Relaxed point defects in Sr4Ti3O10 (I4/mmm)

Each is one defect in a periodic cell, named by the atoms that it adds and removes. Nearby atoms may have rearranged, and its site needn't be the most stable one. Unless it was free, the lattice is the bulk crystal's, which may come from another functional.

Bi in place of one Ti atom (BiO50Sr20Ti14, charge +1), loosely relaxed in r2SCAN:
85
Lattice="7.8094 3.9047 0 3.9047 -7.8094 0 1.9524 1.9524 -14.0727" pbc="T T T"
O 3.907 -1.951 -14.07
O 5.86 -5.865 -12.157
Sr 7.837 -3.872 -12.21
Sr 3.936 -0.023 -12.204
Sr 7.811 0.002 -12.185
Sr 11.685 0.027 -12.204
Sr 7.785 3.878 -12.211
O 9.747 -1.96 -12.12
O 5.854 -1.934 -12.12
O 9.77 1.944 -12.119
O 5.872 1.961 -12.119
O 9.761 -3.905 -10.166
O 3.905 -1.951 -10.169
O 7.803 -1.935 -10.175
O 5.871 0.007 -10.171
O 9.753 -0.006 -10.175
O 7.815 1.937 -10.176
Bi 5.855 -5.859 -10.116
O 5.879 -3.825 -10.132
Ti 9.693 -1.968 -10.143
Ti 5.844 -1.882 -10.141
O 11.634 -1.926 -10.127
O 3.984 1.922 -10.118
Ti 9.776 1.884 -10.143
Ti 5.924 1.971 -10.147
O 9.745 3.825 -10.112
Sr 3.854 -3.862 -8.33
Sr 7.848 -3.844 -8.324
Sr 3.958 -0.045 -8.331
Sr 7.811 -0.002 -8.341
Sr 7.778 3.855 -8.336
O 9.705 -1.968 -8.176
O 5.846 -1.894 -8.173
O 9.771 1.883 -8.174
O 5.924 1.971 -8.176
O 5.858 -5.842 -8.05
O 3.892 -3.895 -5.881
O 7.818 -3.898 -5.881
O 3.914 -0.012 -5.882
O 7.808 0 -5.878
O 7.796 3.894 -5.895
Sr 5.863 -1.955 -5.687
Sr 9.749 -1.939 -5.691
Sr 5.845 1.938 -5.69
Sr 9.762 1.946 -5.693
Sr 5.864 -5.851 -5.645
Ti 7.804 3.901 -3.98
O 3.9 -5.861 -3.909
Ti 3.902 -3.905 -3.942
O 5.857 -3.904 -3.901
Ti 7.813 -3.901 -3.942
O 9.764 -3.904 -3.901
O 3.902 -1.954 -3.896
O 7.811 -1.953 -3.897
O 1.947 -0.005 -3.907
Ti 3.902 -0.006 -3.943
O 5.854 -0.005 -3.896
Ti 7.805 0 -3.944
O 9.76 0.003 -3.899
O 3.905 1.952 -3.902
O 7.803 1.954 -3.902
Sr 5.869 -5.847 -1.953
O 3.9 -3.904 -1.953
O 7.807 -3.906 -1.953
Sr 1.959 -1.962 -1.953
Sr 9.753 -1.939 -1.953
O 3.907 0.004 -1.953
O 7.812 -0.004 -1.951
Sr 5.845 1.941 -1.956
O 7.81 3.907 -1.961
Sr 5.858 -1.954 -1.94
Ti 7.812 3.905 -0.093
O 3.907 -5.858 -0.007
O 7.811 -5.855 -0.001
Ti 3.911 -3.911 -0.019
O 5.858 -3.909 -0.006
Ti 7.82 -3.896 -0.02
O 9.765 -3.905 -0.01
O 7.813 -1.951 -0.001
O 3.904 -1.949 -0.005
O 1.953 0.004 -0.011
Ti 3.898 -0.004 -0.021
O 5.859 0.005 -0.003
Ti 7.806 0.011 -0.021
O 7.811 1.955 -0.013

Bi in place of one Ti atom (BiO50Sr20Ti14, charge -1), loosely relaxed in r2SCAN:
85
Lattice="7.8094 3.9047 0 3.9047 -7.8094 0 1.9524 1.9524 -14.0727" pbc="T T T"
Ti 5.863 -5.848 -14.052
O 9.767 -3.901 -14.052
O 7.8 -1.951 -14.067
Ti 5.877 1.927 -14.054
O 11.712 1.94 -14.06
O 5.858 -3.885 -13.962
Ti 5.86 -1.926 -14.034
O 3.903 1.967 -13.963
O 5.629 -6.005 -12.212
Sr 7.877 -3.861 -12.178
O 5.848 -1.609 -12.188
Sr 3.879 -0.018 -12.167
Sr 11.665 0.001 -12.18
O 6.095 1.871 -12.196
O 9.798 -1.955 -12.115
Sr 7.844 -0.001 -12.135
O 9.715 1.92 -12.148
Sr 7.804 3.853 -12.141
O 5.841 -3.651 -10.669
O 4.117 1.915 -10.559
O 9.774 -3.9 -10.169
O 3.881 -1.917 -10.163
O 7.789 -1.929 -10.17
O 9.724 -0.003 -10.179
O 9.699 3.795 -10.207
Ti 9.72 -1.967 -10.144
Ti 5.837 -1.915 -10.122
Ti 5.892 1.933 -10.079
O 7.819 1.933 -10.088
Ti 9.754 1.932 -10.134
Bi 5.908 -5.77 -9.993
O 11.56 -1.904 -9.964
O 5.894 0.018 -9.996
Sr 3.784 -3.859 -8.32
Sr 7.907 -3.812 -8.296
Sr 3.89 -0.064 -8.288
Sr 7.846 -0.017 -8.35
Sr 7.82 3.883 -8.308
O 5.827 -2.161 -8.189
O 5.744 2.028 -8.157
O 9.602 -1.945 -8.11
O 9.796 1.867 -8.139
O 2 1.509 -7.804
O 3.883 -3.864 -5.887
O 7.843 -3.872 -5.873
O 4.023 -0.122 -5.859
O 7.751 0.021 -5.877
O 7.684 3.823 -5.854
Sr 5.847 -1.98 -5.677
Sr 9.753 -1.96 -5.662
Sr 5.847 1.932 -5.676
Sr 9.753 1.957 -5.666
Sr 5.845 -5.838 -5.578
O 1.94 -0.018 -3.977
O 3.908 1.954 -3.958
O 3.877 -5.869 -3.943
Ti 3.894 -3.905 -3.907
O 5.845 -3.887 -3.906
Ti 7.814 -3.906 -3.927
O 7.811 -1.958 -3.908
Ti 3.911 -0.013 -3.906
Ti 7.802 -0.009 -3.921
O 9.753 0.01 -3.942
Ti 7.798 3.893 -3.924
O 9.744 -3.91 -3.816
O 3.889 -1.961 -3.823
O 5.858 -0.014 -3.82
O 7.788 1.942 -3.841
O 3.881 -3.998 -1.974
O 7.727 -3.937 -1.963
O 7.892 -0.06 -1.971
O 3.814 0.099 -1.987
O 7.885 3.966 -1.953
Sr 5.854 -5.854 -1.901
Sr 1.944 -1.95 -1.931
Sr 5.869 -1.972 -1.927
Sr 9.779 -1.94 -1.923
Sr 5.846 1.945 -1.925
O 3.89 -1.924 -0.212
O 5.878 0.009 -0.152
O 9.737 -3.884 -0.138
O 7.821 1.935 -0.095
Ti 7.833 -3.91 -0.028
O 7.797 -1.97 -0.017
Ti 7.807 0.002 -0.027

Bi in place of one Ti atom (BiO50Sr20Ti14, atomic moments summing to 0.9 μB), loosely relaxed in r2SCAN:
85
Lattice="7.8094 3.9047 0 3.9047 -7.8094 0 1.9524 1.9524 -14.0727" pbc="T T T"
O 9.756 -3.907 -14.056
Ti 5.87 -1.955 -14.059
O 9.749 -0.011 -14.063
Ti 5.865 1.932 -14.066
O 5.859 -3.905 -13.997
O 7.802 -1.955 -14.043
O 3.895 1.96 -13.977
O 5.608 -6.002 -12.217
Sr 7.864 -3.859 -12.174
O 5.828 -1.778 -12.157
Sr 3.922 -0.031 -12.195
Sr 7.827 -0.005 -12.157
Sr 11.688 0.026 -12.195
O 6.004 1.895 -12.163
Sr 7.786 3.832 -12.191
O 9.836 -1.966 -12.107
O 9.744 1.963 -12.124
O 5.877 -3.749 -10.398
O 4.045 1.894 -10.424
O 9.762 -3.915 -10.185
O 3.892 -1.935 -10.166
O 7.791 -1.925 -10.205
O 9.745 -0.02 -10.189
Bi 5.86 -5.845 -10.097
Ti 9.706 -1.971 -10.123
Ti 5.841 -1.885 -10.122
O 5.878 0.013 -10.087
Ti 5.905 1.949 -10.115
O 7.812 1.905 -10.135
Ti 9.768 1.886 -10.124
O 9.683 3.765 -10.03
O 11.572 -1.927 -9.864
Sr 7.838 -3.856 -8.313
Sr 3.848 -3.838 -8.311
Sr 3.926 -0.023 -8.322
Sr 7.834 -0.023 -8.341
Sr 7.743 3.823 -8.327
O 5.832 -1.994 -8.178
O 5.824 1.997 -8.172
O 9.571 -1.968 -8.129
O 9.778 1.829 -8.132
O 6.084 -5.781 -7.944
O 3.88 -3.883 -5.879
O 7.849 -3.873 -5.863
O 3.945 -0.061 -5.879
O 7.765 0.006 -5.87
O 7.757 3.87 -5.88
Sr 5.844 -1.958 -5.674
Sr 9.744 -1.954 -5.678
Sr 5.834 1.932 -5.677
Sr 9.759 1.933 -5.671
Sr 5.857 -5.852 -5.615
O 3.887 -5.868 -3.927
Ti 3.898 -3.914 -3.927
O 5.846 -3.906 -3.922
Ti 7.81 -3.902 -3.933
O 3.896 -1.962 -3.855
O 7.804 -1.956 -3.898
O 1.942 -0.017 -3.945
Ti 3.9 -0.014 -3.919
O 5.847 -0.011 -3.857
Ti 7.8 -0.006 -3.93
O 9.751 0.004 -3.909
O 7.788 1.949 -3.869
O 3.898 1.95 -3.927
Ti 7.801 3.896 -3.945
O 9.755 -3.913 -3.842
O 3.904 -3.968 -1.961
O 7.731 -3.92 -1.956
O 7.841 -0.048 -1.962
O 3.836 0.051 -1.967
O 7.878 3.949 -1.955
Sr 5.867 -5.85 -1.923
Sr 1.956 -1.968 -1.944
Sr 5.86 -1.968 -1.928
Sr 9.767 -1.942 -1.943
Sr 5.843 1.936 -1.943
O 9.74 -3.897 -0.146
O 3.882 -1.942 -0.115
O 5.866 0.006 -0.085
O 7.821 1.934 -0.089
Ti 7.839 -3.908 -0.021
Ti 7.812 0 -0.027
O 9.757 -0.022 -0.005
Ti 7.818 3.899 -0.042
